Relaxed structures: Pna21 ZnGeN2(010) on Pnma CaTiO3(010)

1 cell of ZnGeN2(010) on 1 of CaTiO3(010), with [001] along [001]; the film is strained by +3.5% and +0.1% in the plane and −0.8% along its normal. The learned potential PET-MAD placed the film on the substrate, for up to three pairs of terminations. DFT then relaxed up to 6 Å on each side of the interface, with the rest of the substrate held and the rest of the film rigid, and the same atoms of each slab alone.

The interface (10 Ca, 12 Ge, 24 N, 30 O, 10 Ti and 12 Zn atoms), relaxed in r2SCAN+rVV10:
98
Lattice="5.3625 0 0 0 5.4441 0 0 0 50.4" pbc="T T F"
O 3.027 2.587 6.923
O 5.021 5.307 6.923
Ca 2.774 0.259 7.132
Ca 5.277 2.984 7.133
O 1.096 1.595 8.539
O 1.587 4.319 8.539
Ti 0.003 0.055 8.774
Ti 2.682 2.776 8.774
O 3.775 1.091 9.087
O 4.27 3.814 9.086
O 0.396 0.098 10.734
O 2.286 2.821 10.734
Ca 5.337 2.506 10.759
Ca 2.708 5.226 10.76
O 3.803 1.143 12.317
O 4.24 3.865 12.317
Ti 0 0 12.621
Ti 2.681 2.722 12.621
O 1.122 1.579 12.925
O 1.559 4.302 12.925
Ca 2.637 0.225 14.526
O 3.089 2.623 14.526
Ca 0.044 2.947 14.526
O 4.954 5.345 14.526
O 1.122 1.579 16.127
O 1.559 4.302 16.127
Ti 0 0 16.431
Ti 2.681 2.722 16.431
O 3.803 1.143 16.735
O 4.24 3.865 16.735
O 0.408 0.099 18.336
Ca 5.319 2.497 18.336
O 2.273 2.821 18.336
Ca 2.725 5.219 18.336
O 3.81 1.136 19.91
O 4.238 3.854 19.932
Ti 5.35 0.036 20.247
Ti 2.696 2.749 20.228
O 1.133 1.561 20.545
O 1.561 4.28 20.543
Ca 2.61 0.245 22.125
O 3.123 2.567 22.141
Ca 0.079 3.002 22.114
O 4.925 5.351 22.133
O 1.639 4.243 23.641
O 1.093 1.579 23.803
Ti 2.65 2.79 23.985
Ti 5.237 0.192 24.062
O 4.517 3.556 24.156
O 3.549 0.889 24.391
Zn 2.252 5.331 25.824
N 0.224 5.209 25.938
N 2.92 3.397 26.04
Ge 4.777 3.576 25.977
N 0.238 2.612 27.321
Zn 4.814 0.775 27.464
Ge 2.118 2.596 27.476
N 2.754 0.848 27.566
Zn 4.798 3.475 29.043
N 2.711 3.551 28.969
Ge 2.128 5.323 29.044
N 0.241 5.362 29.146
N 2.919 0.654 30.543
Ge 4.808 0.701 30.63
Zn 2.122 2.545 30.644
N 0.039 2.472 30.72
N 0.039 5.194 32.125
Ge 4.809 3.424 32.22
Zn 2.127 5.27 32.218
N 2.916 3.375 32.311
N 0.235 2.645 33.718
Zn 4.806 0.752 33.812
Ge 2.128 2.599 33.809
N 2.719 0.828 33.905
N 2.721 3.55 35.309
Zn 4.807 3.474 35.401
Ge 2.128 5.32 35.405
N 0.235 5.368 35.493
N 2.916 0.654 36.903
Ge 4.809 0.701 36.992
Zn 2.127 2.548 36.994
N 0.039 2.472 37.087
N 0.039 5.194 38.492
Ge 4.809 3.424 38.587
Zn 2.127 5.27 38.585
N 2.916 3.375 38.678
Zn 4.799 0.756 40.134
N 0.228 2.653 40.091
Ge 2.12 2.599 40.165
N 2.71 0.823 40.259
N 2.715 3.55 41.683
Zn 4.79 3.514 41.835
Ge 2.144 5.312 41.783
N 0.248 5.347 41.883
Ge 4.713 1.002 43.054
N 2.949 0.722 43.213
Zn 1.951 2.421 43.196
N 0.074 2.538 43.486

The strained slab of Pna21 ZnGeN2(010) alone (12 Ge, 24 N and 12 Zn atoms), relaxed in r2SCAN+rVV10:
48
Lattice="5.3625 0 0 0 5.4441 0 0 0 32" pbc="T T F"
N 0.07 5.268 7.12
N 2.95 3.447 7.403
Zn 1.953 5.154 7.411
Ge 4.717 3.723 7.543
N 0.249 2.626 8.733
Zn 4.792 0.79 8.77
Ge 2.144 2.593 8.826
N 2.725 0.83 8.931
N 2.713 3.544 10.357
Ge 2.125 5.319 10.443
Zn 4.801 3.477 10.461
N 0.233 5.373 10.516
N 2.919 0.655 11.932
Ge 4.81 0.7 12.012
Zn 2.122 2.548 12.028
N 0.039 2.472 12.113
N 0.039 5.193 13.517
Ge 4.809 3.423 13.612
Zn 2.127 5.269 13.611
N 2.916 3.375 13.703
N 0.235 2.645 15.11
Zn 4.806 0.751 15.204
Ge 2.128 2.598 15.201
N 2.72 0.827 15.297
N 2.721 3.549 16.701
Zn 4.807 3.473 16.794
Ge 2.128 5.32 16.797
N 0.235 5.368 16.885
N 2.916 0.654 18.295
Ge 4.809 0.7 18.384
Zn 2.127 2.547 18.386
N 0.039 2.472 18.479
N 0.039 5.193 19.884
Ge 4.809 3.423 19.979
Zn 2.127 5.269 19.977
N 2.916 3.375 20.07
Zn 4.799 0.756 21.526
N 0.228 2.652 21.483
Ge 2.121 2.599 21.557
N 2.71 0.823 21.651
N 2.715 3.549 23.076
Zn 4.79 3.513 23.228
Ge 2.144 5.311 23.175
N 0.248 5.346 23.275
Ge 4.713 1.002 24.446
N 2.949 0.721 24.605
Zn 1.951 2.421 24.588
N 0.074 2.538 24.878

The interface (10 Ca, 12 Ge, 24 N, 30 O, 10 Ti and 12 Zn atoms), relaxed in r2SCAN+rVV10:
98
Lattice="5.3625 0 0 0 5.4441 0 0 0 50.4" pbc="T T F"
O 3.849 1.16 6.808
O 4.197 3.883 6.805
Ti 5.262 0.09 7.164
Ti 2.783 2.813 7.164
O 1.206 1.425 7.329
O 1.479 4.148 7.331
Ca 2.592 0.178 8.832
Ca 0.092 2.899 8.833
O 3.115 2.633 8.97
O 4.931 5.353 8.969
O 1.131 1.59 10.545
O 1.552 4.312 10.546
Ti 2.668 2.653 10.885
Ti 0.013 5.375 10.886
O 3.813 1.172 11.188
O 4.233 3.894 11.188
O 0.408 0.099 12.755
Ca 5.319 2.497 12.755
O 2.273 2.821 12.755
Ca 2.725 5.219 12.755
O 3.803 1.143 14.356
O 4.24 3.865 14.356
Ti 0 0 14.66
Ti 2.681 2.722 14.66
O 1.122 1.579 14.964
O 1.559 4.302 14.964
Ca 2.637 0.225 16.565
O 3.089 2.623 16.565
Ca 0.044 2.947 16.565
O 4.954 5.345 16.565
O 1.122 1.579 18.166
O 1.559 4.302 18.166
Ti 0 0 18.47
Ti 2.681 2.722 18.47
O 3.803 1.143 18.774
O 4.24 3.865 18.774
O 0.386 0.075 20.354
Ca 5.306 2.472 20.36
O 2.292 2.847 20.374
Ca 2.71 5.246 20.369
O 3.837 1.184 22.022
O 4.231 3.86 22.06
Ti 2.612 2.707 22.249
Ti 5.357 5.374 22.331
O 1.183 1.544 22.421
O 1.573 4.273 22.554
Ca 2.701 0.205 24.04
Ca 5.218 2.597 23.968
O 5.128 0.121 24.157
O 2.934 2.547 24.354
N 0.578 3.067 26.012
Ge 2.366 3.112 26.082
Zn 5.087 4.839 26.149
N 3.064 4.817 26.17
N 3.086 2.091 27.464
Ge 2.463 0.343 27.627
Zn 5.146 2.2 27.587
N 0.577 0.321 27.72
N 3.259 5.016 29.125
Zn 2.47 3.115 29.192
Ge 5.151 4.965 29.212
N 0.385 3.198 29.3
N 0.384 0.478 30.702
Zn 2.466 0.399 30.794
Ge 5.154 2.246 30.79
N 3.262 2.295 30.875
N 0.581 3.025 32.282
Ge 2.474 3.071 32.374
Zn 5.152 4.918 32.376
N 3.066 4.842 32.47
N 3.067 2.12 33.874
Ge 2.474 0.35 33.97
Zn 5.153 2.196 33.966
N 0.581 0.302 34.058
N 3.262 5.016 35.468
Zn 2.473 3.122 35.559
Ge 5.155 4.969 35.557
N 0.385 3.198 35.652
N 0.385 0.476 37.057
Zn 2.473 0.4 37.15
Ge 5.155 2.246 37.151
N 3.262 2.295 37.242
N 0.581 3.025 38.649
Ge 2.474 3.071 38.741
Zn 5.152 4.918 38.743
N 3.066 4.842 38.837
N 3.057 2.131 40.249
Ge 2.469 0.355 40.321
Zn 5.141 2.18 40.289
N 0.574 0.289 40.42
N 3.252 5.031 41.841
Ge 5.142 4.959 41.937
Zn 2.461 3.169 42.001
N 0.407 3.213 42.053
Ge 4.93 2.078 43.229
Zn 2.332 0.652 43.318
N 0.411 0.49 43.39
N 3.25 2.304 43.613

The strained slab of Pna21 ZnGeN2(010) alone (12 Ge, 24 N and 12 Zn atoms), relaxed in r2SCAN+rVV10:
48
Lattice="5.3625 0 0 0 5.4441 0 0 0 30.72" pbc="T T F"
N 0.558 3.015 6.517
N 3.09 4.826 6.745
Zn 5.02 4.683 6.799
Ge 2.246 3.234 6.884
N 3.083 2.105 8.082
Zn 5.136 2.146 8.117
Ge 2.459 0.358 8.188
N 0.572 0.293 8.296
N 3.253 5.028 9.711
Zn 2.462 3.137 9.826
Ge 5.147 4.959 9.802
N 0.377 3.185 9.878
N 0.382 0.471 11.295
Zn 2.464 0.397 11.383
Ge 5.155 2.241 11.377
N 3.26 2.292 11.47
N 0.58 3.022 12.877
Ge 2.473 3.068 12.969
Zn 5.151 4.915 12.971
N 3.064 4.839 13.065
N 3.065 2.117 14.469
Ge 2.473 0.347 14.565
Zn 5.152 2.193 14.561
N 0.58 0.299 14.653
N 3.261 5.012 16.063
Zn 2.472 3.119 16.154
N 0.384 3.195 16.247
Ge 5.154 4.966 16.151
Zn 2.472 0.397 17.745
N 0.383 0.473 17.652
Ge 5.153 2.243 17.746
N 3.26 2.292 17.837
N 0.58 3.022 19.244
Ge 2.473 3.068 19.336
Zn 5.151 4.915 19.338
N 3.064 4.839 19.432
N 3.056 2.128 20.844
Ge 2.468 0.352 20.916
Zn 5.139 2.177 20.884
N 0.573 0.286 21.015
N 3.251 5.028 22.436
Ge 5.141 4.956 22.532
N 0.406 3.21 22.648
Zn 2.46 3.166 22.596
Ge 4.928 2.075 23.824
Zn 2.331 0.649 23.913
N 0.41 0.487 23.985
N 3.249 2.301 24.208

The interface (10 Ca, 12 Ge, 24 N, 30 O, 10 Ti and 12 Zn atoms), relaxed in r2SCAN+rVV10:
98
Lattice="5.3625 0 0 0 5.4441 0 0 0 50.4" pbc="T T F"
O 3.027 2.587 6.948
O 5.021 5.307 6.947
Ca 2.774 0.259 7.157
Ca 5.277 2.984 7.158
O 1.096 1.595 8.564
O 1.587 4.319 8.563
Ti 0.003 0.055 8.799
Ti 2.682 2.776 8.799
O 3.775 1.091 9.112
O 4.27 3.814 9.111
O 0.396 0.098 10.759
Ca 5.337 2.506 10.784
O 2.286 2.821 10.759
Ca 2.708 5.226 10.785
O 3.803 1.143 12.342
O 4.24 3.865 12.342
Ti 0 0 12.646
Ti 2.681 2.722 12.646
O 1.122 1.579 12.95
O 1.559 4.302 12.95
Ca 2.637 0.225 14.551
O 3.089 2.623 14.551
Ca 0.044 2.947 14.551
O 4.954 5.345 14.551
O 1.122 1.579 16.152
O 1.559 4.302 16.152
Ti 0 0 16.456
Ti 2.681 2.722 16.456
O 3.803 1.143 16.76
O 4.24 3.865 16.76
O 0.408 0.099 18.361
Ca 5.319 2.497 18.361
O 2.273 2.821 18.361
Ca 2.725 5.219 18.361
O 3.822 1.147 19.938
O 4.237 3.87 19.946
Ti 5.323 0.004 20.267
Ti 2.661 2.73 20.253
O 1.149 1.559 20.547
O 1.551 4.272 20.581
Ca 0.037 2.933 22.12
Ca 2.567 0.243 22.163
O 3.159 2.585 22.153
O 4.932 5.369 22.176
O 1.177 1.594 23.611
O 1.568 4.253 23.755
Ti 2.566 2.783 23.959
Ti 5.209 5.317 24.122
O 4.48 3.585 24.306
O 3.451 0.618 24.429
N 0.464 0.542 25.857
Ge 2.302 0.674 25.916
Zn 4.934 2.415 25.899
N 2.815 2.438 26.034
N 2.912 5.125 27.354
Ge 2.248 3.389 27.487
Zn 4.967 5.185 27.455
N 0.367 3.304 27.556
Zn 2.264 0.701 29.05
N 3.051 2.59 28.969
N 0.181 0.762 29.148
Ge 4.941 2.528 29.052
N 0.177 3.484 30.545
Zn 2.259 3.411 30.642
Ge 4.947 5.252 30.639
N 3.055 5.306 30.723
N 0.374 0.592 32.13
Ge 2.267 0.638 32.222
Zn 4.945 2.485 32.224
N 2.859 2.41 32.317
N 2.86 5.132 33.722
Ge 2.268 3.361 33.818
Zn 4.947 5.208 33.814
N 0.375 3.313 33.906
N 3.056 2.583 35.316
Zn 2.267 0.69 35.406
Ge 4.949 2.536 35.404
N 0.179 0.765 35.5
N 0.178 3.487 36.904
Zn 2.267 3.412 36.998
Ge 4.948 5.258 36.999
N 3.055 5.306 37.09
N 0.374 0.592 38.497
Ge 2.267 0.638 38.589
Zn 4.945 2.485 38.591
N 2.859 2.41 38.684
N 2.851 5.142 40.097
Zn 4.934 5.191 40.137
Ge 2.263 3.367 40.169
N 0.368 3.301 40.268
N 3.046 2.599 41.688
Zn 2.255 0.736 41.849
Ge 4.935 2.526 41.785
N 0.2 0.781 41.901
Ge 4.723 5.09 43.077
N 0.204 3.502 43.238
Zn 2.126 3.663 43.166
N 3.044 5.316 43.461
